Relaxed crystal structures

Ho3TaO7 (C2221), relaxed in r2SCAN:
{"group": "C222_1", "cell": {"a": 7.49, "b": 10.436, "c": 7.385}, "sites": [["Ho", "4a", 0.0363, 0, 0], ["Ho", "8c", 0.2325, 0.2675, 0.7591], ["Ta", "4a", 0.5018, 0, 0], ["O", "4b", 0, 0.1288, 0.25], ["O", "4b", 0, 0.5695, 0.25], ["O", "4b", 0, 0.8601, 0.25], ["O", "8c", 0.179, 0.3709, 0.0452], ["O", "8c", 0.2063, 0.3771, 0.4756]]}
